Relaxed point defects in AgMn6P7O24 (P21/m)

Each is one defect in a periodic cell, named by the atoms that it adds and removes. Nearby atoms may have rearranged, and its site needn't be the most stable one. Unless it was free, the lattice is the bulk crystal's, which may come from another functional.

One Ag vacancy (Ag5Mn36O144P42, net moment 29.6 μB), relaxed in r2SCAN+U:
227
Lattice="-7.2898 0 6.3278 -23.372 0 6.4176 0 -26.7012 0" pbc="T T T"
O -0.51 -22.327 0.318
O -0.496 -17.751 0.343
O -3.507 -26.017 1.111
O -3.495 -14.036 1.113
P -1.74 -22.221 1.213
P -1.729 -17.838 1.234
O -2.521 -23.533 1.288
O -2.508 -16.528 1.296
P -4.2 -12.698 1.315
P -4.209 -0.656 1.312
O -3.828 -6.675 1.428
Mn -5.224 -8.452 1.796
Mn -5.231 -4.908 1.802
O -3.013 -11.793 1.874
O -3.017 -1.558 1.86
Mn -6.98 -25.489 2.02
Mn -6.959 -14.556 2.025
O -5.321 -12.779 2.341
O -5.327 -0.581 2.342
O -5.367 -24.166 2.51
O -5.347 -15.898 2.52
P -7.79 -10.412 2.475
O -3.478 -9.351 2.476
O -8.837 -9.341 2.51
O -8.85 -4.001 2.513
O -3.492 -3.992 2.48
P -7.798 -2.936 2.473
O -6.786 -21.518 2.554
Ag -4.863 -20.037 2.582
O -6.764 -18.537 2.566
Ag -7.784 -6.701 3.746
O -11.226 -8.159 3.833
O -5.871 -8.159 3.806
Ag -13.139 -6.703 3.775
O -11.246 -5.189 3.839
O -5.89 -5.189 3.812
P -10.23 -23.757 3.913
P -4.867 -23.778 3.902
O -9.175 -22.698 3.862
O -9.141 -17.334 3.886
P -10.209 -16.289 3.921
P -4.848 -16.269 3.914
O -12.635 -10.795 3.88
O -7.277 -10.798 3.858
O -12.648 -2.543 3.877
O -7.29 -2.539 3.855
O -12.735 -26.13 4.037
O -7.343 -26.124 4.014
O -14.405 -17.172 3.963
O -12.723 -13.923 4.041
O -7.331 -13.928 4.02
Mn -5.689 -12.184 4.347
Mn -5.697 -1.172 4.343
Mn -11.053 -12.181 4.373
Mn -11.062 -1.177 4.37
O -15.095 -25.252 4.541
O -9.642 -25.128 4.503
O -9.643 -14.904 4.5
O -15.083 -14.803 4.548
Mn -12.813 -21.758 4.564
Mn -7.437 -21.782 4.577
Mn -12.794 -18.283 4.567
Mn -7.421 -18.261 4.59
O -6.033 -23.43 4.834
O -6.011 -16.627 4.847
O -16.715 -23.424 4.898
O -11.387 -23.418 4.853
O -8.819 -20.021 4.923
O -16.697 -16.635 4.907
O -11.366 -16.636 4.861
P -8.461 -26.04 5.048
O -14.162 -20.023 5.006
O -11.372 -20.015 5.025
O -6.016 -20.023 5.009
O -10.163 -10.16 5.031
O -10.173 -3.187 5.029
P -13.844 -26.076 5.082
O -16.757 -20.009 5.121
P -13.829 -13.977 5.087
P -8.449 -14.009 5.053
O -15.526 -10.155 5.056
P -10.94 -8.866 5.142
P -10.951 -4.484 5.145
O -15.536 -3.193 5.055
O -9.154 -12.668 5.25
P -16.307 -8.864 5.169
P -16.317 -4.486 5.172
O -9.174 -0.678 5.237
O -14.496 -12.622 5.308
O -14.512 -0.731 5.302
P -20.772 -20.026 5.817
P -15.426 -20.019 5.819
P -10.065 -20.025 5.782
Mn -13.6 -10.709 5.831
Mn -8.245 -10.737 5.802
Mn -13.611 -2.648 5.832
Mn -8.256 -2.619 5.802
Mn -18.963 -10.727 5.859
O -9.85 -7.914 5.924
O -9.857 -5.43 5.925
Mn -18.974 -2.628 5.859
O -12.173 -8.934 6.033
O -20.577 -7.913 5.986
O -15.214 -7.913 5.951
O -20.585 -5.429 5.988
O -15.222 -5.431 5.954
O -12.18 -4.406 6.04
O -17.539 -8.934 6.06
O -17.546 -4.406 6.066
O -11.948 -12.063 6.339
O -11.962 -1.285 6.333
O -18.708 -25.428 6.409
O -13.372 -25.419 6.373
O -7.986 -25.429 6.359
O -18.693 -14.633 6.41
O -13.357 -14.639 6.375
O -7.978 -14.637 6.356
O -22.672 -12.077 6.399
O -17.308 -12.073 6.369
O -22.686 -1.273 6.392
O -17.323 -1.274 6.363
O -18.467 -22.303 6.677
O -13.13 -22.294 6.681
O -10.11 -21.284 6.719
O -18.455 -17.767 6.667
O -13.115 -17.764 6.688
O -20.777 -21.277 6.762
O -15.459 -21.271 6.791
O -20.771 -18.785 6.774
O -15.445 -18.784 6.809
O -10.097 -18.794 6.756
Mn -17.06 -24.058 6.907
Mn -11.724 -24.053 6.865
Mn -17.038 -15.988 6.916
Mn -11.707 -15.995 6.872
P -15.242 -6.674 6.919
P -9.879 -6.673 6.89
Mn -22.437 -24.032 6.956
Mn -22.422 -16.016 6.967
P -20.605 -6.673 6.952
O -21.512 -26.012 7.51
O -16.144 -26.018 7.483
O -21.499 -14.042 7.515
O -16.131 -14.034 7.485
P -19.708 -22.212 7.56
P -14.367 -22.208 7.566
P -19.694 -17.847 7.56
P -14.347 -17.844 7.579
O -20.491 -23.511 7.669
O -15.141 -23.514 7.682
O -20.471 -16.547 7.669
O -15.122 -16.541 7.695
P -22.208 -12.704 7.707
P -16.849 -12.7 7.677
O -24.644 -6.671 7.715
O -19.287 -6.67 7.686
O -13.925 -6.671 7.653
P -22.216 -0.651 7.702
P -16.857 -0.653 7.673
O -21.843 -6.674 7.82
O -16.482 -6.675 7.784
O -24.649 -10.077 7.906
O -19.286 -10.072 7.873
O -13.927 -10.073 7.851
O -24.657 -3.275 7.907
O -19.291 -3.279 7.876
O -13.933 -3.28 7.854
Mn -17.874 -8.452 8.149
O -15.672 -11.783 8.236
Mn -23.237 -8.455 8.179
Mn -23.244 -4.904 8.185
Mn -17.881 -4.908 8.155
O -21.02 -1.561 8.234
O -15.673 -1.568 8.217
O -21.021 -11.789 8.252
Mn -25.016 -25.47 8.398
Mn -19.641 -25.48 8.374
Mn -24.995 -14.57 8.401
Mn -19.618 -14.567 8.377
O -23.327 -12.773 8.735
O -17.972 -12.784 8.701
O -23.329 -0.592 8.736
O -17.976 -0.577 8.703
P -20.438 -10.416 8.824
P -20.446 -2.933 8.821
O -23.386 -24.179 8.9
O -18.022 -24.17 8.857
O -24.877 -21.539 8.938
O -19.412 -21.528 8.876
Ag -17.511 -20.044 8.937
O -19.387 -18.528 8.876
O -23.372 -15.881 8.907
O -18.003 -15.898 8.86
P -25.8 -10.419 8.86
O -21.49 -9.349 8.858
O -21.503 -3.992 8.858
P -25.809 -2.931 8.858
O -24.867 -18.504 8.972
Ag -25.795 -6.7 10.134
O -25.285 -10.801 10.242
O -23.883 -8.157 10.187
O -23.9 -5.192 10.193
O -25.297 -2.539 10.24
P -22.861 -23.825 10.292
O -21.712 -22.881 10.286
O -27.16 -22.746 10.305
O -27.132 -17.293 10.327
P -22.844 -16.229 10.298
O -25.375 -26.117 10.387
O -25.363 -13.933 10.393
Mn -23.693 -12.182 10.735
Mn -23.7 -1.175 10.733
O -27.693 -25.168 10.905
Mn -25.4 -21.766 10.913
Mn -25.395 -18.265 10.926
O -27.686 -14.873 10.911
O -26.838 -20.022 11.252
P -26.48 -26.051 11.434
P -26.465 -13.998 11.442
O -28.176 -10.159 11.419
O -28.187 -3.188 11.417
P -28.957 -8.867 11.532
P -28.968 -4.482 11.535
O -27.157 -12.652 11.646
O -27.175 -0.696 11.633
O -30.189 -8.939 12.423
O -30.197 -4.4 12.429

One O vacancy (Ag6Mn36O143P42, net moment 30 μB), relaxed in r2SCAN+U:
227
Lattice="-7.2898 0 6.3278 -23.372 0 6.4176 0 -26.7012 0" pbc="T T T"
O -0.476 -22.293 0.304
O -0.459 -17.767 0.292
O -3.497 -14.083 1.046
O -3.504 -26.005 1.07
P -1.706 -22.217 1.197
P -1.686 -17.84 1.189
O -2.487 -23.51 1.313
O -2.467 -16.548 1.306
P -4.175 -12.733 1.267
P -4.201 -0.645 1.279
O -3.924 -6.689 1.36
O -2.937 -11.894 1.82
Mn -5.241 -8.453 1.774
Mn -5.251 -4.925 1.754
O -2.98 -1.53 1.808
Mn -6.958 -25.519 2
Mn -6.946 -14.535 1.976
O -5.286 -12.797 2.305
O -5.304 -0.57 2.324
P -7.797 -10.436 2.423
O -3.561 -9.492 2.358
O -3.519 -3.961 2.373
O -5.369 -24.147 2.486
O -6.781 -21.512 2.529
O -6.756 -18.551 2.525
O -5.357 -15.913 2.474
O -8.874 -9.4 2.453
P -7.82 -2.964 2.472
Ag -4.861 -20.048 2.585
O -8.827 -4.071 2.57
Ag -7.798 -6.656 3.727
O -5.864 -5.194 3.748
O -9.163 -17.384 3.844
O -12.626 -10.796 3.843
O -7.277 -10.812 3.805
O -11.18 -8.157 3.806
O -5.909 -8.165 3.78
Ag -13.143 -6.802 3.774
O -11.282 -5.208 3.84
O -7.297 -2.524 3.834
P -10.222 -23.755 3.89
P -4.864 -23.758 3.87
O -9.174 -22.686 3.854
P -10.203 -16.307 3.881
P -4.846 -16.289 3.86
O -12.702 -2.563 3.882
O -12.71 -26.14 4.031
O -7.331 -26.14 3.997
O -12.674 -13.915 4.016
O -7.309 -13.928 3.978
Mn -11.045 -12.179 4.332
Mn -5.678 -12.17 4.299
Mn -11.101 -1.176 4.347
Mn -5.703 -1.165 4.32
O -9.629 -25.129 4.45
O -9.603 -14.94 4.449
O -15.014 -25.149 4.502
Mn -7.427 -21.792 4.543
Mn -7.409 -18.257 4.536
O -14.985 -14.901 4.472
Mn -12.782 -21.797 4.574
Mn -12.773 -18.259 4.562
O -11.372 -23.424 4.847
O -6.021 -23.417 4.815
O -11.357 -16.638 4.834
O -6 -16.631 4.81
O -16.736 -23.424 4.881
O -14.177 -20.031 4.932
O -8.813 -20.032 4.913
O -16.714 -16.627 4.866
P -8.459 -26.044 5.016
O -11.369 -20.027 5.036
O -6.009 -20.026 5.002
P -13.799 -14.001 5.039
P -8.431 -14.018 5.003
O -10.161 -10.164 5.019
O -15.508 -10.143 5.029
O -15.566 -3.195 4.995
O -10.206 -3.192 5.006
P -13.829 -26.055 5.061
O -16.732 -20.026 5.065
P -16.309 -8.863 5.129
P -10.931 -8.864 5.122
P -10.983 -4.487 5.138
O -14.507 -12.662 5.235
O -9.152 -12.686 5.193
P -16.388 -4.467 5.212
O -9.186 -0.673 5.205
O -14.543 -0.687 5.262
Mn -8.289 -2.591 5.749
P -20.775 -20.023 5.828
P -15.416 -20.029 5.8
P -10.054 -20.028 5.774
Mn -18.964 -10.719 5.806
Mn -13.588 -10.728 5.797
Mn -8.246 -10.749 5.75
Mn -13.657 -2.637 5.824
O -9.849 -7.916 5.931
O -15.251 -7.837 5.862
O -9.885 -5.428 5.927
O -6.842 -4.381 5.894
Mn -18.996 -2.602 5.865
O -17.535 -8.944 6.017
O -12.189 -8.926 5.977
O -20.618 -7.91 5.972
O -20.608 -5.411 5.968
O -12.215 -4.401 6.022
O -15.227 -5.345 6.061
O -17.535 -4.243 6.212
O -7.995 -25.418 6.321
O -13.342 -14.64 6.339
O -7.964 -14.639 6.311
O -17.306 -12.069 6.329
O -11.932 -12.07 6.307
O -11.976 -1.287 6.317
O -17.352 -1.243 6.332
O -18.709 -25.403 6.388
O -13.359 -25.42 6.36
O -18.697 -14.639 6.373
O -22.675 -12.079 6.357
O -22.695 -1.286 6.383
O -18.483 -22.288 6.693
O -13.122 -22.294 6.661
O -10.087 -21.269 6.741
O -10.076 -18.787 6.739
O -18.471 -17.765 6.68
O -13.112 -17.771 6.65
O -20.804 -21.26 6.799
O -15.445 -21.274 6.762
O -20.8 -18.777 6.787
O -15.436 -18.791 6.768
Mn -22.422 -24.066 6.925
Mn -17.054 -24.079 6.899
Mn -11.698 -24.071 6.863
Mn -22.396 -15.974 6.916
Mn -17.041 -15.985 6.882
Mn -11.685 -16 6.853
P -20.65 -6.663 6.919
P -15.279 -6.659 6.917
P -9.944 -6.674 6.893
O -16.139 -14.053 7.423
O -21.524 -26.007 7.479
O -16.146 -26.036 7.492
P -14.356 -22.219 7.55
P -14.34 -17.843 7.547
O -21.483 -14.024 7.48
P -19.715 -22.212 7.582
P -19.703 -17.835 7.571
P -16.842 -12.713 7.626
O -20.499 -23.505 7.694
O -15.134 -23.515 7.665
O -20.478 -16.539 7.687
O -15.119 -16.549 7.663
P -22.212 -12.697 7.666
O -19.359 -6.666 7.697
O -13.978 -6.72 7.673
O -21.923 -6.647 7.747
P -16.888 -0.658 7.656
P -22.241 -0.637 7.682
O -19.283 -10.082 7.831
O -13.944 -10.077 7.797
O -24.723 -6.654 7.764
O -16.539 -6.704 7.754
O -13.964 -3.277 7.836
O -24.656 -10.1 7.861
O -24.643 -3.276 7.879
O -19.356 -3.28 7.881
Mn -23.197 -4.83 7.97
Mn -23.235 -8.512 8.118
Mn -17.885 -8.455 8.106
O -21.053 -11.759 8.228
O -15.643 -11.828 8.186
Mn -17.909 -4.9 8.191
O -15.76 -1.629 8.209
Mn -19.589 -14.532 8.342
O -21.062 -1.537 8.263
Mn -24.98 -25.519 8.381
Mn -19.622 -25.517 8.354
Mn -24.965 -14.533 8.363
O -23.333 -12.789 8.691
O -17.962 -12.794 8.656
O -18.023 -0.564 8.669
O -23.367 -0.548 8.704
O -18.029 -24.141 8.837
O -18.005 -15.916 8.828
P -25.813 -10.473 8.796
P -20.43 -10.403 8.792
O -21.455 -9.305 8.839
O -21.583 -3.968 8.84
P -25.82 -2.923 8.809
P -20.503 -2.925 8.824
O -23.384 -24.146 8.874
O -24.787 -21.51 8.922
O -19.428 -21.508 8.892
Ag -17.513 -20.023 8.947
O -24.766 -18.548 8.913
O -19.419 -18.546 8.878
O -23.367 -15.908 8.856
Ag -22.873 -20.036 8.971
Ag -24.51 -6.006 10.02
O -23.889 -8.209 10.115
O -21.812 -22.712 10.231
O -21.796 -17.344 10.214
P -22.853 -16.284 10.241
O -25.297 -10.81 10.191
O -25.329 -2.564 10.206
P -22.874 -23.767 10.259
O -27.182 -22.694 10.255
O -27.159 -17.347 10.251
O -25.362 -26.129 10.381
O -25.334 -13.929 10.37
Mn -23.7 -12.178 10.694
Mn -23.728 -1.187 10.703
O -27.644 -14.908 10.847
O -27.66 -25.131 10.868
Mn -25.434 -21.797 10.934
Mn -25.419 -18.253 10.922
O -26.826 -20.027 11.29
P -26.472 -26.039 11.417
P -26.453 -14.006 11.399
O -28.18 -10.153 11.387
O -28.175 -3.18 11.358
P -28.972 -8.867 11.5
P -28.949 -4.476 11.46
O -27.159 -12.667 11.597
O -27.188 -0.67 11.625
O -30.207 -8.966 12.389
